Relaxed structures: Hf3C2N

In Hf3C2N, every C atom was replaced by B or Si. Each began in the structure of Hf3C2N, and the atoms and the lattice relaxed within its symmetry.

Hf3C2N (P-3m1), relaxed in PBEsol (VASP):
{"group": "P-3m1", "cell": {"a": 3.234, "c": 7.914}, "sites": [["C", "2d", "1/3", "2/3", 0.8285], ["Hf", "1a", 0, 0, 0], ["Hf", "2d", "1/3", "2/3", 0.3297], ["N", "1b", 0, 0, 0.5]]}

Hf3C2N (P-3m1), relaxed in PBEsol+D3(BJ)-ATM (our DFT code):
{"group": "P-3m1", "cell": {"a": 3.22, "c": 7.88}, "sites": [["C", "2d", "1/3", "2/3", 0.8288], ["Hf", "1a", 0, 0, 0], ["Hf", "2d", "1/3", "2/3", 0.3298], ["N", "1b", 0, 0, 0.5]]}

Hf3C2N (P-3m1), relaxed in optPBE-vdW (VASP):
{"group": "P-3m1", "cell": {"a": 3.273, "c": 8.013}, "sites": [["C", "2d", "1/3", "2/3", 0.8283], ["Hf", "1a", 0, 0, 0], ["Hf", "2d", "1/3", "2/3", 0.3289], ["N", "1b", 0, 0, 0.5]]}

Hf3C2N (P-3m1), relaxed in HSE06 (our DFT code):
{"group": "P-3m1", "cell": {"a": 3.258, "c": 7.973}, "sites": [["C", "2d", "1/3", "2/3", 0.828], ["Hf", "1a", 0, 0, 0], ["Hf", "2d", "1/3", "2/3", 0.3287], ["N", "1b", 0, 0, 0.5]]}

Hf3B2N (P-3m1), relaxed in PBEsol (VASP):
{"group": "P-3m1", "cell": {"a": 3.291, "c": 8.199}, "sites": [["B", "2d", "1/3", "2/3", 0.8304], ["Hf", "1a", 0, 0, 0], ["Hf", "2d", "1/3", "2/3", 0.3427], ["N", "1b", 0, 0, 0.5]]}

Hf3B2N (P-3m1), relaxed in PBEsol+D3(BJ)-ATM (our DFT code):
{"group": "P-3m1", "cell": {"a": 3.272, "c": 8.142}, "sites": [["B", "2d", "1/3", "2/3", 0.8311], ["Hf", "1a", 0, 0, 0], ["Hf", "2d", "1/3", "2/3", 0.3423], ["N", "1b", 0, 0, 0.5]]}

Hf3B2N (P-3m1), relaxed in optPBE-vdW (VASP):
{"group": "P-3m1", "cell": {"a": 3.332, "c": 8.312}, "sites": [["B", "2d", "1/3", "2/3", 0.8298], ["Hf", "1a", 0, 0, 0], ["Hf", "2d", "1/3", "2/3", 0.3413], ["N", "1b", 0, 0, 0.5]]}

Hf3B2N (P-3m1), relaxed in HSE06 (our DFT code):
{"group": "P-3m1", "cell": {"a": 3.31, "c": 8.302}, "sites": [["B", "2d", "1/3", "2/3", 0.8303], ["Hf", "1a", 0, 0, 0], ["Hf", "2d", "1/3", "2/3", 0.3413], ["N", "1b", 0, 0, 0.5]]}

Hf3Si2N (P-3m1), relaxed in PBEsol (VASP) (doubtful):
{"group": "P-3m1", "cell": {"a": 3.34, "c": 9.837}, "sites": [["Hf", "1a", 0, 0, 0], ["Hf", "2d", "1/3", "2/3", 0.378], ["N", "1b", 0, 0, 0.5], ["Si", "2d", "1/3", "2/3", 0.8159]]}

Hf3Si2N (P-3m1), relaxed in PBEsol+D3(BJ)-ATM (our DFT code):
{"group": "P-3m1", "cell": {"a": 3.325, "c": 9.722}, "sites": [["Hf", "1a", 0, 0, 0], ["Hf", "2d", "1/3", "2/3", 0.3763], ["N", "1b", 0, 0, 0.5], ["Si", "2d", "1/3", "2/3", 0.8169]]}

Hf3Si2N (P-3m1), relaxed in optPBE-vdW (VASP):
{"group": "P-3m1", "cell": {"a": 3.467, "c": 9.549}, "sites": [["Hf", "1a", 0, 0, 0], ["Hf", "2d", "1/3", "2/3", 0.3733], ["N", "1b", 0, 0, 0.5], ["Si", "2d", "1/3", "2/3", 0.8177]]}

Hf3Si2N (P-3m1), relaxed in r2SCAN (our DFT code) (doubtful: it relaxed to a cell whose proportions differ from the given one's by over 8%):
{"group": "P-3m1", "cell": {"a": 3.496, "c": 9.244}, "sites": [["Hf", "1a", 0, 0, 0], ["Hf", "2d", "1/3", "2/3", 0.3687], ["N", "1b", 0, 0, 0.5], ["Si", "2d", "1/3", "2/3", 0.819]]}

Hf3Si2N (P-3m1), relaxed in HSE06 (our DFT code) (doubtful: it relaxed to a cell whose proportions differ from the given one's by over 8%):
{"group": "P-3m1", "cell": {"a": 3.491, "c": 9.269}, "sites": [["Hf", "1a", 0, 0, 0], ["Hf", "2d", "1/3", "2/3", 0.3688], ["N", "1b", 0, 0, 0.5], ["Si", "2d", "1/3", "2/3", 0.8189]]}

Hf3B2N (P-3m1), held on the lattice of Hf3C2N, relaxed in PBEsol (VASP):
{"group": "P-3m1", "cell": {"a": 3.234, "c": 7.914}, "sites": [["B", "2d", "1/3", "2/3", 0.8313], ["Hf", "1a", 0, 0, 0], ["Hf", "2d", "1/3", "2/3", 0.3428], ["N", "1b", 0, 0, 0.5]]}

Hf3B2N (P-3m1), held on the lattice of Hf3C2N, relaxed in PBEsol+D3(BJ)-ATM (our DFT code):
{"group": "P-3m1", "cell": {"a": 3.22, "c": 7.881}, "sites": [["B", "2d", "1/3", "2/3", 0.832], ["Hf", "1a", 0, 0, 0], ["Hf", "2d", "1/3", "2/3", 0.3423], ["N", "1b", 0, 0, 0.5]]}

Hf3B2N (P-3m1), held on the lattice of Hf3C2N, relaxed in optPBE-vdW (VASP):
{"group": "P-3m1", "cell": {"a": 3.273, "c": 8.013}, "sites": [["B", "2d", "1/3", "2/3", 0.8307], ["Hf", "1a", 0, 0, 0], ["Hf", "2d", "1/3", "2/3", 0.3416], ["N", "1b", 0, 0, 0.5]]}

Hf3B2N (P-3m1), held on the lattice of Hf3C2N, relaxed in r2SCAN (our DFT code):
{"group": "P-3m1", "cell": {"a": 3.258, "c": 7.978}, "sites": [["B", "2d", "1/3", "2/3", 0.8312], ["Hf", "1a", 0, 0, 0], ["Hf", "2d", "1/3", "2/3", 0.3413], ["N", "1b", 0, 0, 0.5]]}

Hf3B2N (P-3m1), held on the lattice of Hf3C2N, relaxed in HSE06 (our DFT code):
{"group": "P-3m1", "cell": {"a": 3.258, "c": 7.973}, "sites": [["B", "2d", "1/3", "2/3", 0.8314], ["Hf", "1a", 0, 0, 0], ["Hf", "2d", "1/3", "2/3", 0.3416], ["N", "1b", 0, 0, 0.5]]}
